Relaxed structures from a DFT study of the aqueous cleavage of the B-N bond of B(OH)2-NHB(NH2)2 (a cluster model of boron nitride) by OH⁻; 3 further explicit waters

They can include metastable forms and fragments. Learned potentials proposed many of the starting structures.

The reactants' complex (2 B, 14 H, 3 N and 6 O atoms, charge -1, singlet), relaxed in B3LYP-D4 in a continuum of water:
25
pbc="F F F"
N -1.18 -1.402 0.72
B -1.552 -1.173 -0.66
N -2.508 -2.035 -1.28
N -0.925 -0.122 -1.426
B 0.018 0.905 -1.031
O 0.486 1.09 0.216
O 0.425 1.736 -2.102
O -1.254 1.921 2.056
O 2.624 -0.348 0.845
O 1.929 3.289 0.523
O 1.323 -2.813 0.531
H -1.809 -1.929 1.32
H -0.729 -0.636 1.212
H -2.974 -2.79 -0.789
H -2.78 -1.951 -2.253
H -1.195 -0.089 -2.406
H 1.82 0.201 0.596
H 1.039 2.417 -1.79
H -0.618 1.586 1.359
H -1.979 1.279 2.049
H 3.29 -0.13 0.176
H 2.852 2.996 0.524
H 1.394 2.444 0.413
H 0.412 -2.431 0.578
H 1.89 -2.015 0.621

The products' complex (2 B, 14 H, 3 N and 6 O atoms, charge -1, singlet), relaxed in B3LYP-D4 in a continuum of water:
25
pbc="F F F"
N -0.735 1.633 1.696
B 0.629 1.206 1.891
N 1.693 1.867 1.179
N 0.907 0.033 2.677
B -1.803 -0.412 -1.421
O -2.264 0.528 -0.503
O -2.788 -0.72 -2.38
O -0.589 -0.968 -1.417
O 0.417 -2.156 0.777
O 1.599 0.602 -1.471
O -0.079 -2.714 -3.321
H -0.906 2.581 1.371
H -1.435 1.347 2.377
H 1.551 2.813 0.837
H 2.657 1.711 1.463
H 0.224 -0.284 3.361
H -1.605 0.782 0.183
H -2.458 -1.374 -3.013
H 0.03 -1.702 -0.02
H 0.604 -1.425 1.406
H 1.858 -0.151 2.985
H 0.777 0.04 -1.44
H 1.65 1.006 -0.577
H 0.331 -2.21 -4.039
H -0.265 -2.032 -2.601

An intermediate (2 B, 14 H, 3 N and 6 O atoms, charge -1, singlet), relaxed in B3LYP-D4 in a continuum of water:
25
pbc="F F F"
N 0.61 1.688 -1.152
B 1.078 0.334 -0.908
N 2.46 0.169 -0.474
N 0.2 -0.78 -0.955
B -1.319 -0.838 -0.93
O -1.807 -0.556 0.479
O -1.715 -2.212 -1.336
O -0.681 1.776 1.411
O -1.97 0.187 -1.782
O -0.205 -1.755 2.38
O 1.647 0.443 2.311
H -0.252 1.796 -1.68
H 1.288 2.413 -1.374
H 2.874 -0.76 -0.515
H 3.144 0.881 -0.717
H 0.631 -1.662 -0.685
H -2.77 -0.63 0.539
H -2.678 -2.3 -1.315
H -0.199 1.954 0.566
H -1.181 0.955 1.174
H -1.727 0.039 -2.706
H -0.824 -1.386 1.704
H 0.509 -1.083 2.418
H 2.04 0.339 1.41
H 0.846 0.987 2.136

An intermediate (2 B, 14 H, 3 N and 6 O atoms, charge -1, singlet), relaxed in B3LYP-D4 in a continuum of water:
25
pbc="F F F"
N 0.137 -0.818 -2.137
B 1.232 -0.295 -1.411
N 2.582 -0.574 -1.726
N 0.942 0.604 -0.238
B 1.04 -0.131 1.292
O 2.454 -0.243 1.614
O 0.432 0.784 2.223
O -2.206 1.009 1.693
O -1.684 2.058 -0.598
O -2.354 -1.357 0.717
O 0.434 -1.443 1.175
H -0.827 -0.641 -1.878
H 0.244 -1.473 -2.904
H 3.362 -0.18 -1.212
H 2.858 -1.183 -2.489
H 1.606 1.382 -0.2
H 2.859 -0.981 1.139
H -0.549 0.877 2.088
H -2.912 1.354 2.257
H 0.012 1.041 -0.341
H -2.229 1.589 -1.246
H -2.381 -0.411 1.116
H -2.555 -1.242 -0.223
H -0.525 -1.413 0.975
H -1.97 1.686 0.311
